Relaxed crystal structures

Ti3WN4 (Pm-3m), relaxed in r2SCAN:
{"group": "Pm-3m", "cell": {"a": 4.253}, "sites": [["Ti", "3c", 0, 0.5, 0.5], ["W", "1a", 0, 0, 0], ["N", "1b", 0.5, 0.5, 0.5], ["N", "3d", 0.5, 0, 0]]}

TiWN2 (P63/mmc), relaxed in r2SCAN:
{"group": "P6_3/mmc", "cell": {"a": 2.887, "c": 10.852}, "sites": [["Ti", "2a", 0, 0, 0], ["W", "2d", "1/3", "2/3", 0.75], ["N", "4f", "1/3", "2/3", 0.1274]]}

TiWN2 (P-6m2), relaxed in r2SCAN:
{"group": "P-6m2", "cell": {"a": 2.855, "c": 5.607}, "sites": [["Ti", "1a", 0, 0, 0], ["W", "1b", 0, 0, 0.5], ["N", "2h", "1/3", "2/3", 0.2595]]}

TiWN2 (Imm2), relaxed in r2SCAN:
{"group": "Imm2", "cell": {"a": 2.842, "b": 5.568, "c": 4.949}, "sites": [["Ti", "2a", 0, 0, 0], ["W", "2b", 0, 0.5, -0.0081], ["N", "4d", 0, 0.2464, 0.329]]}

TiWN2 (P41), relaxed in r2SCAN:
{"group": "P4_1", "cell": {"a": 3.973, "c": 9.911}, "sites": [["Ti", "4a", 0.2484, 0.0031, 0], ["W", "4a", 0.7491, 0.4973, 0.0031], ["N", "4a", 0.2533, -0.0029, 0.4199], ["N", "4a", 0.7501, 0.5022, 0.4202]]}

TiWN2 (Imm2), relaxed in r2SCAN:
{"group": "Imm2", "cell": {"a": 2.806, "b": 2.814, "c": 9.95}, "sites": [["Ti", "2a", 0, 0, 0], ["W", "2b", 0, 0.5, 0.2544], ["N", "2a", 0, 0, 0.4181], ["N", "2b", 0, 0.5, 0.6686]]}

TiW3N4 (C2), relaxed in r2SCAN:
{"group": "C2", "cell": {"a": 4.012, "b": 9.9, "c": 4.014, "beta": 90.06}, "sites": [["Ti", "2a", 0, 0, 0], ["W", "2b", 0, 0.4986, 0.5], ["W", "4c", 0.2479, 0.7506, 0.2481], ["N", "2a", 0, 0.4224, 0], ["N", "2b", 0, 0.9215, 0.5], ["N", "4c", 0.2483, 0.1706, 0.2465]]}

TiWN2 (Pc), relaxed in r2SCAN:
{"group": "Pc", "cell": {"a": 3.974, "b": 3.972, "c": 5.333, "beta": 111.72}, "sites": [["Ti", "2a", 0, 0.1243, 0], ["W", "2a", 0.5089, 0.6249, 0.0063], ["N", "2a", 0.4254, 0.1256, 0.8398], ["N", "2a", 0.9206, 0.6224, 0.8404]]}
